Relaxed point defects in NiPd2Si3 (Pnma)

Each is one defect in a periodic cell, named by the atoms that it adds and removes. Nearby atoms may have rearranged, and its site needn't be the most stable one. Unless it was free, the lattice is the bulk crystal's, which may come from another functional.

One Ni vacancy (Ni15Pd32Si48), relaxed in r2SCAN:
95
Lattice="0 10.2035 -5.9536 0 -20.407 0 -10.9023 -10.2035 11.9072" pbc="T T T"
Pd -0.005 -10.999 -4.801
Pd -0.005 -4.306 -4.801
Pd -0.005 -0.905 -4.824
Pd -0.005 6.007 -4.824
Si -0.955 -9.112 -3.563
Si -0.955 -6.193 -3.563
Si -0.959 0.923 -3.502
Si -0.959 4.179 -3.502
Si -0.958 -12.725 -3.276
Si -0.958 -2.58 -3.276
Pd -2.711 -9.298 -1.865
Pd -2.711 -6.007 -1.865
Ni -2.764 -12.756 -1.829
Ni -2.764 -2.549 -1.829
Pd -2.722 0.906 -1.841
Pd -2.722 4.196 -1.841
Ni -0.064 -12.783 -1.132
Ni -0.064 -2.522 -1.132
Si -1.735 -11.12 -0.557
Si -1.735 -4.185 -0.557
Si -1.747 -14.39 -0.522
Si -1.747 -0.915 -0.522
Si -1.745 -7.653 -0.289
Si -1.696 -17.856 -0.233
Si -3.699 -12.748 0.282
Si -3.699 -2.557 0.282
Si -3.688 -16.21 0.52
Si -3.692 -9.263 0.539
Si -3.692 -6.042 0.539
Si -3.688 0.905 0.52
Pd -5.459 -14.411 1.124
Pd -5.446 -11.107 1.132
Ni -5.433 -7.653 1.146
Pd -5.446 -4.198 1.132
Pd -5.459 -0.894 1.124
Ni -5.365 2.551 1.143
Ni -2.709 -17.856 1.808
Pd -2.733 -14.369 1.848
Pd -2.721 -11.115 1.839
Ni -2.64 -7.653 1.839
Pd -2.721 -4.191 1.839
Pd -2.733 -0.936 1.848
Si -6.432 -16.241 2.438
Si -6.432 0.936 2.438
Si -6.416 -9.278 2.452
Si -6.416 -6.028 2.452
Si -6.421 -12.766 2.697
Si -6.421 -2.539 2.697
Si -4.49 -17.856 3.276
Si -4.459 -7.653 3.255
Si -4.479 -21.341 3.514
Si -4.479 -14.372 3.514
Si -4.477 -11.138 3.51
Si -4.477 -4.168 3.51
Pd -8.177 -19.52 4.11
Pd -8.177 -16.192 4.11
Ni -8.237 -12.769 4.133
Pd -8.189 -9.3 4.1
Pd -8.189 -6.005 4.1
Ni -8.237 -2.536 4.133
Ni -5.511 -22.957 4.814
Pd -5.445 -19.503 4.827
Pd -5.445 -16.209 4.827
Ni -5.511 -12.755 4.814
Pd -5.456 -9.293 4.819
Pd -5.456 -6.013 4.819
Si -7.217 -21.339 5.444
Si -7.217 -14.373 5.444
Si -7.222 -11.133 5.415
Si -7.222 -4.173 5.415
Si -7.213 -17.856 5.642
Si -7.199 -7.653 5.666
Si -9.18 -12.771 6.246
Si -9.18 -2.534 6.246
Si -9.143 -19.488 6.524
Si -9.143 -16.225 6.524
Si -9.139 -9.268 6.476
Si -9.139 -6.037 6.476
Ni -10.843 -7.653 7.119
Pd -8.187 -24.588 7.795
Pd -8.175 -21.353 7.822
Ni -8.103 -17.856 7.756
Pd -8.175 -14.36 7.822
Pd -8.187 -11.124 7.795
Ni -8.132 -7.653 7.791
Si -9.982 -17.856 9.022
Si -9.914 -7.653 9.226
Si -9.953 -24.593 9.465
Si -9.94 -21.341 9.499
Si -9.94 -14.371 9.499
Si -9.953 -11.119 9.465
Pd -10.897 -26.474 10.792
Pd -10.898 -19.471 10.792
Pd -10.898 -16.241 10.792
Pd -10.897 -9.238 10.792
